Relaxed structures: P-3m1 HfS2(0001) on P63/mmc InSe(0001)

4 cells of HfS2(0001) on 3 of InSe(0001), with [2-1-10] along [1-100]; the film is strained by −4.0% and −4.0% in the plane and +3.8% along its normal. The learned potential PET-MAD placed the film on the substrate, for up to three pairs of terminations. DFT then relaxed up to 6 Å on each side of the interface, with the rest of the substrate held and the rest of the film rigid, and the same atoms of each slab alone.

The interface (16 Hf, 18 In, 32 S and 18 Se atoms), relaxed in r2SCAN+rVV10:
84
Lattice="0 6.9726 0 -6.0385 -3.4863 0 0 0 60.48" pbc="T T F"
Se -6.032 -1.156 6.869
Se -2.006 -1.156 6.869
Se -4.019 2.33 6.869
In -4.02 -2.317 8.139
In -6.033 1.17 8.139
In -2.007 1.17 8.139
In -4.026 -2.324 10.936
In -2.013 1.162 10.936
In 0 4.648 10.936
Se -2.013 -1.162 12.204
Se -4.026 2.324 12.204
Se 0 2.324 12.204
Se -4.026 -2.324 15.333
Se -2.013 1.162 15.333
Se 0 4.648 15.333
In -2.013 -1.162 16.601
In -4.026 2.324 16.601
In 0 2.324 16.601
In -2.013 -1.162 19.392
In -4.026 2.324 19.392
In 0 2.324 19.392
Se -4.026 -2.324 20.659
Se -2.013 1.162 20.659
Se 0 4.648 20.659
Se -2.013 -1.162 23.788
Se -4.026 2.324 23.788
Se 0 2.324 23.788
In -4.026 -2.323 25.052
In -2.013 1.161 25.05
In 0 4.649 25.053
In -4.028 -2.319 27.837
In -2.013 1.154 27.834
In -0.002 4.647 27.84
Se -4.02 2.327 29.092
Se -0.01 2.322 29.102
Se -2.014 5.805 29.107
S -4.934 -1.553 32.421
S -1.917 0.2 32.416
S -4.947 1.935 32.425
S -1.919 3.677 32.407
Hf -5.945 -3.293 33.922
Hf -2.923 -1.551 33.914
Hf -5.946 0.191 33.919
Hf -2.927 1.936 33.916
S -3.931 0.192 35.414
S -0.916 1.937 35.42
S -3.929 3.681 35.417
S -0.915 5.421 35.419
S -4.937 -1.547 38.38
S -1.918 0.196 38.38
S -4.937 1.939 38.38
S -1.918 3.683 38.38
Hf -5.943 -3.289 39.884
Hf -2.924 -1.546 39.884
Hf -5.943 0.197 39.884
Hf -2.924 1.94 39.884
S -3.933 0.198 41.388
S -0.914 1.941 41.388
S -3.933 3.684 41.388
S -0.914 5.427 41.388
S -4.937 -1.547 44.49
S -1.918 0.196 44.49
S -4.937 1.939 44.49
S -1.918 3.683 44.49
Hf -5.943 -3.289 45.994
Hf -2.924 -1.546 45.994
Hf -5.943 0.197 45.994
Hf -2.924 1.94 45.994
S -3.933 0.198 47.497
S -0.914 1.941 47.497
S -3.933 3.684 47.497
S -0.914 5.427 47.497
S -4.938 -1.539 50.56
S -1.919 0.204 50.56
S -4.938 1.948 50.56
S -1.919 3.691 50.56
Hf -5.946 -3.287 52.06
Hf -2.926 -1.544 52.06
Hf -5.946 0.199 52.06
Hf -2.926 1.942 52.06
S -3.934 0.203 53.564
S -0.915 1.946 53.564
S -3.934 3.69 53.564
S -0.915 5.433 53.564

The strained slab of P-3m1 HfS2(0001) alone (16 Hf and 32 S atoms), relaxed in r2SCAN+rVV10:
48
Lattice="0 6.9726 0 -6.0385 -3.4863 0 0 0 34.56" pbc="T T F"
S -4.937 -1.547 6.664
S -1.919 0.195 6.664
S -4.937 1.939 6.663
S -1.918 3.683 6.665
Hf -5.938 -3.294 8.164
Hf -2.92 -1.551 8.173
Hf -5.94 0.192 8.168
Hf -2.919 1.935 8.168
S -3.931 0.198 9.667
S -0.912 1.94 9.666
S -3.932 3.683 9.667
S -0.91 5.427 9.667
S -4.938 -1.547 12.713
S -1.918 0.196 12.713
S -4.938 1.94 12.713
S -1.918 3.683 12.713
Hf -5.944 -3.289 14.217
Hf -2.925 -1.546 14.217
Hf -5.944 0.197 14.217
Hf -2.925 1.94 14.217
S -3.934 0.198 15.72
S -0.914 1.941 15.72
S -3.934 3.684 15.72
S -0.914 5.427 15.72
S -4.938 -1.547 18.823
S -1.918 0.196 18.823
S -4.938 1.94 18.823
S -1.918 3.683 18.823
Hf -5.944 -3.289 20.327
Hf -2.925 -1.546 20.327
Hf -5.944 0.197 20.327
Hf -2.925 1.94 20.327
S -3.934 0.198 21.83
S -0.914 1.941 21.83
S -3.934 3.684 21.83
S -0.914 5.427 21.83
S -4.939 -1.538 24.893
S -1.919 0.205 24.893
S -4.939 1.948 24.893
S -1.919 3.691 24.893
Hf -5.946 -3.287 26.392
Hf -2.927 -1.544 26.392
Hf -5.946 0.199 26.392
Hf -2.927 1.942 26.392
S -3.935 0.203 27.897
S -0.916 1.947 27.897
S -3.935 3.69 27.897
S -0.916 5.433 27.897
